Relaxed structures: Al0.125Ga0.875Sb/InAs on AlAs0.125Sb0.875(001)

Each layer is strained to the substrate's lattice, and an alloy is one quasirandom cell.

Bulk Al0.125Ga0.875Sb, strained in its (001) plane (2 Al, 14 Ga and 16 Sb atoms), relaxed in r2SCAN+rVV10:
32
Lattice="8.6295 0 0 0 8.6295 0 0 0 12.2604" pbc="T T T"
Ga 0.002 4.318 0.76
Ga 4.312 4.318 0.762
Al 0.002 8.626 0.763
Ga 4.312 8.627 0.764
Sb 2.166 0 2.309
Sb 2.157 4.315 2.299
Sb 6.472 4.323 2.289
Sb 6.463 8.62 2.299
Ga 2.161 2.16 3.838
Al 6.469 2.159 3.835
Ga 2.161 6.47 3.836
Ga 6.469 6.468 3.834
Sb 0.009 2.158 5.373
Sb 4.306 2.16 5.377
Sb 0 6.472 5.364
Sb 4.315 6.47 5.368
Ga 0.003 4.317 6.9
Ga 4.312 4.317 6.901
Ga 0.003 8.627 6.901
Ga 4.312 8.628 6.901
Sb 6.472 0 8.429
Sb 2.16 4.317 8.429
Sb 6.47 4.315 8.425
Sb 2.157 8.627 8.433
Ga 2.16 2.161 9.958
Ga 6.469 2.161 9.957
Ga 2.16 6.469 9.957
Ga 6.469 6.469 9.957
Sb 0 2.166 11.485
Sb 4.315 2.158 11.494
Sb 0.003 6.463 11.481
Sb 4.312 6.472 11.491

A superlattice of the two layers (4 Al, 24 As, 20 Ga, 24 In and 24 Sb atoms), relaxed in r2SCAN:
96
Lattice="8.6295 0 0 0 8.6295 0 0 0 36.607" pbc="T T T"
Al 0.002 8.626 0.746
Ga 0.003 4.318 0.78
Ga 4.312 4.318 0.777
Ga 4.312 8.627 0.784
Sb 2.154 0 2.307
Sb 2.159 4.315 2.31
Sb 6.471 4.322 2.301
Sb 6.476 8.621 2.297
Ga 2.16 2.155 3.837
Al 6.471 2.154 3.834
Ga 2.16 6.474 3.835
Ga 6.47 6.473 3.832
Sb 0.009 2.157 5.373
Sb 4.308 2.158 5.374
Sb 0 6.473 5.365
Sb 4.315 6.472 5.366
Ga 0.003 4.317 6.899
Ga 4.312 4.317 6.897
Ga 0.003 8.627 6.901
Ga 4.312 8.628 6.901
Sb 6.472 0 8.428
Sb 2.16 4.317 8.426
Sb 6.469 4.315 8.423
Sb 2.158 8.627 8.432
Ga 2.16 2.161 9.955
Ga 6.469 2.161 9.955
Ga 2.161 6.468 9.955
Ga 6.47 6.468 9.955
Sb 0 2.165 11.481
Sb 4.315 2.157 11.49
Sb 0.003 6.464 11.478
Sb 4.313 6.472 11.488
Ga 0.001 4.317 13.016
Ga 4.314 4.317 13.019
Al 0.001 8.626 13.019
Ga 4.313 8.627 13.022
Sb 6.472 4.318 14.546
Sb 2.165 0.001 14.56
Sb 2.158 4.314 14.551
Sb 6.465 8.623 14.554
Ga 2.162 2.16 16.092
Al 6.47 2.158 16.096
Ga 2.162 6.469 16.088
Ga 6.469 6.468 16.086
Sb 0.009 2.158 17.611
Sb 4.307 2.161 17.618
Sb 0 6.472 17.6
Sb 4.315 6.469 17.607
In 0.003 4.318 19.363
In 4.312 4.318 19.37
In 0.003 8.626 19.362
In 4.312 8.626 19.364
As 6.473 0 20.879
As 2.156 4.318 20.887
As 6.474 4.315 20.881
As 2.157 8.627 20.884
In 2.157 2.157 22.403
In 6.472 2.157 22.402
In 2.157 6.473 22.408
In 6.472 6.473 22.403
As -0.001 2.157 23.919
As 4.315 2.158 23.918
As 4.316 6.473 23.92
As 8.628 6.473 23.921
In -0.001 0.001 25.438
In 4.315 0.001 25.437
In -0.001 4.315 25.438
In 4.315 4.315 25.437
As 2.157 0 26.954
As 6.472 0.001 26.954
As 2.157 4.315 26.953
As 6.472 4.315 26.954
In 2.157 2.158 28.471
In 6.472 2.158 28.471
In 2.157 6.473 28.471
In 6.472 6.473 28.471
As -0.001 2.158 29.987
As 4.315 2.157 29.987
As -0.001 6.473 29.988
As 4.314 6.473 29.988
In 4.315 0.001 31.506
In 8.629 0.001 31.505
In 4.315 4.315 31.504
In 8.629 4.315 31.505
As 2.157 0.002 33.022
As 6.472 0.001 33.025
As 2.158 4.313 33.019
As 6.471 4.314 33.022
In 2.159 2.16 34.54
In 6.47 2.16 34.541
In 2.159 6.47 34.533
In 6.47 6.47 34.54
As 0 2.161 36.074
As 4.314 2.157 36.076
As 0.004 6.467 36.068
As 4.311 6.473 36.07
